Relaxed surfaces of Al2ZnSiAs4 (Pmn21)

Miller indices refer to the conventional cell with roughly a = 8.0 Å, b = 6.9 Å, c = 6.5 Å. A slab's termination, or an adsorbate's site, needn't be the most stable one. Unless it was free, the lattice is the bulk crystal's, which may come from another functional.

A (110) slab with H added as an adsorbate (8 Al, 16 As, 1 H, 4 Si and 4 Zn atoms), relaxed in r2SCAN with the first 16 atoms held:
33
Lattice="6.5306 0 0 0 10.4918 0 0 0 23.3633" pbc="T T F"
As 0.75 2.456 5.579
As 4.069 10.306 6.041
Zn 3.02 1.987 6.233
Al 6.316 0.491 6.564
As 0.775 5.994 6.816
Si 0.127 3.798 7.399
As 4.247 3.789 7.38
Al 3.059 5.872 7.508
As 0.975 9.653 8.187
Si 3.349 9.765 8.188
Al 0.084 7.426 8.683
As 4.146 7.606 8.753
As 0.862 3.013 9.517
Al 3.34 2.981 9.55
Zn 0.067 0.688 9.907
As 4.123 0.684 9.93
As 0.869 6.78 10.92
Zn 3.338 6.794 10.956
Al 0.09 4.467 11.339
As 4.14 4.469 11.341
As 0.843 10.436 12.119
Al 3.315 0.041 12.189
Si 0.143 8.234 12.654
As 4.282 8.32 12.654
As 1.003 3.636 13.447
Si 3.404 3.694 13.478
As 4.148 1.523 13.924
Al 0.092 1.401 14.008
Al 3.108 6.979 14.275
Zn 6.369 5.457 14.598
As 0.854 7.647 14.796
As 4.093 5.029 15.277
H 0.646 0.91 15.405

A (110) slab with H added as an adsorbate (8 Al, 16 As, 1 H, 4 Si and 4 Zn atoms, net moment 1 μB), relaxed in r2SCAN with the first 16 atoms held:
33
Lattice="6.5306 0 0 0 10.4918 0 0 0 23.3633" pbc="T T F"
As 0.75 2.456 5.579
As 4.069 10.306 6.041
Zn 3.02 1.987 6.233
Al 6.316 0.491 6.564
As 0.775 5.994 6.816
Si 0.127 3.798 7.399
As 4.247 3.789 7.38
Al 3.059 5.872 7.508
As 0.975 9.653 8.187
Si 3.349 9.765 8.188
Al 0.084 7.426 8.683
As 4.146 7.606 8.753
As 0.862 3.013 9.517
Al 3.34 2.981 9.55
Zn 0.067 0.688 9.907
As 4.123 0.684 9.93
As 0.854 6.788 10.938
Zn 3.323 6.813 10.962
Al 0.092 4.477 11.322
As 4.143 4.474 11.34
As 0.811 10.422 12.131
Al 3.26 10.454 12.119
Si 0.119 8.227 12.678
As 4.26 8.305 12.7
As 0.974 3.677 13.465
Si 3.346 3.813 13.481
As 4.225 1.638 13.643
Al 0.162 1.417 13.998
Al 3.055 7.008 14.338
Zn 6.345 5.488 14.637
As 0.809 7.685 14.838
As 4.061 5.058 15.317
H 0.559 0.935 15.449

A (110) slab with H added as an adsorbate (8 Al, 16 As, 1 H, 4 Si and 4 Zn atoms, net moment 1 μB), relaxed in r2SCAN with the first 16 atoms held:
33
Lattice="6.5306 0 0 0 10.4918 0 0 0 23.3633" pbc="T T F"
As 0.75 2.456 5.579
As 4.069 10.306 6.041
Zn 3.02 1.987 6.233
Al 6.316 0.491 6.564
As 0.775 5.994 6.816
Si 0.127 3.798 7.399
As 4.247 3.789 7.38
Al 3.059 5.872 7.508
As 0.975 9.653 8.187
Si 3.349 9.765 8.188
Al 0.084 7.426 8.683
As 4.146 7.606 8.753
As 0.862 3.013 9.517
Al 3.34 2.981 9.55
Zn 0.067 0.688 9.907
As 4.123 0.684 9.93
As 0.872 6.778 10.917
Zn 3.343 6.781 10.964
Al 0.051 4.495 11.3
As 4.112 4.463 11.349
As 0.901 10.372 12.127
Al 3.384 0.025 12.192
Si 0.043 8.221 12.594
As 4.215 8.262 12.685
Al 6.295 1.601 13.358
As 0.958 3.689 13.46
Si 3.377 3.703 13.477
As 4.017 1.493 14.054
As 0.926 7.377 14.597
Zn 6.155 5.347 14.701
Al 3.433 7.36 14.857
As 3.907 4.986 15.348
H 3.863 8.257 16.091

A (110) slab with H added as an adsorbate (8 Al, 16 As, 1 H, 4 Si and 4 Zn atoms), relaxed in r2SCAN with the first 16 atoms held:
33
Lattice="6.5306 0 0 0 10.4918 0 0 0 23.3633" pbc="T T F"
As 0.75 2.456 5.579
As 4.069 10.306 6.041
Zn 3.02 1.987 6.233
Al 6.316 0.491 6.564
As 0.775 5.994 6.816
Si 0.127 3.798 7.399
As 4.247 3.789 7.38
Al 3.059 5.872 7.508
As 0.975 9.653 8.187
Si 3.349 9.765 8.188
Al 0.084 7.426 8.683
As 4.146 7.606 8.753
As 0.862 3.013 9.517
Al 3.34 2.981 9.55
Zn 0.067 0.688 9.907
As 4.123 0.684 9.93
As 0.853 6.792 10.957
Zn 3.311 6.762 10.956
Al 0.078 4.495 11.304
As 4.144 4.462 11.337
As 0.896 10.349 12.097
Al 3.357 0.052 12.175
As 4.242 8.312 12.607
Si 0.087 8.201 12.705
Al 6.312 1.569 13.331
Si 3.377 3.548 13.372
As 0.985 3.659 13.46
As 4.065 1.409 14.1
Al 2.968 7.243 14.314
Zn 6.516 5.519 14.617
As 4.098 5.202 14.938
As 0.726 7.768 14.931
H 3.492 4.653 16.207

A (110) slab with H added as an adsorbate (8 Al, 16 As, 1 H, 4 Si and 4 Zn atoms, net moment 1 μB), relaxed in r2SCAN with the first 16 atoms held:
33
Lattice="6.5306 0 0 0 10.4918 0 0 0 23.3633" pbc="T T F"
As 0.75 2.456 5.579
As 4.069 10.306 6.041
Zn 3.02 1.987 6.233
Al 6.316 0.491 6.564
As 0.775 5.994 6.816
Si 0.127 3.798 7.399
As 4.247 3.789 7.38
Al 3.059 5.872 7.508
As 0.975 9.653 8.187
Si 3.349 9.765 8.188
Al 0.084 7.426 8.683
As 4.146 7.606 8.753
As 0.862 3.013 9.517
Al 3.34 2.981 9.55
Zn 0.067 0.688 9.907
As 4.123 0.684 9.93
As 0.866 6.777 10.921
Zn 3.338 6.769 10.965
Al 0.058 4.49 11.305
As 4.119 4.456 11.359
As 0.899 10.371 12.121
Al 3.381 0.025 12.187
Si 0.022 8.23 12.565
As 4.201 8.264 12.691
Al 6.302 1.607 13.344
As 0.98 3.679 13.459
Si 3.395 3.697 13.494
As 4.031 1.479 14.052
As 0.923 7.401 14.597
Zn 6.194 5.317 14.699
Al 3.446 7.346 14.876
As 3.948 4.99 15.368
H 0.278 8.406 15.521

A (110) slab (8 Al, 16 As, 4 Si and 4 Zn atoms), relaxed in r2SCAN with the first 16 atoms held:
32
Lattice="6.5306 0 0 0 10.4918 0 0 0 23.3633" pbc="T T F"
As 0.75 2.456 5.579
As 4.069 10.306 6.041
Zn 3.02 1.987 6.233
Al 6.316 0.491 6.564
As 0.775 5.994 6.816
Si 0.127 3.798 7.399
As 4.247 3.789 7.38
Al 3.059 5.872 7.508
As 0.975 9.653 8.187
Si 3.349 9.765 8.188
Al 0.084 7.426 8.683
As 4.146 7.606 8.753
As 0.862 3.013 9.517
Al 3.34 2.981 9.55
Zn 0.067 0.688 9.907
As 4.123 0.684 9.93
As 0.857 6.789 10.934
Zn 3.332 6.789 10.956
Al 0.074 4.491 11.314
As 4.127 4.463 11.344
As 0.878 10.359 12.108
Al 3.347 0.047 12.18
Si 0.082 8.2 12.675
As 4.238 8.312 12.678
Al 6.325 1.6 13.356
As 0.981 3.684 13.482
Si 3.393 3.674 13.461
As 4.039 1.478 14.048
Al 3.048 6.979 14.298
Zn 6.286 5.487 14.628
As 0.801 7.66 14.821
As 4.016 5.016 15.28
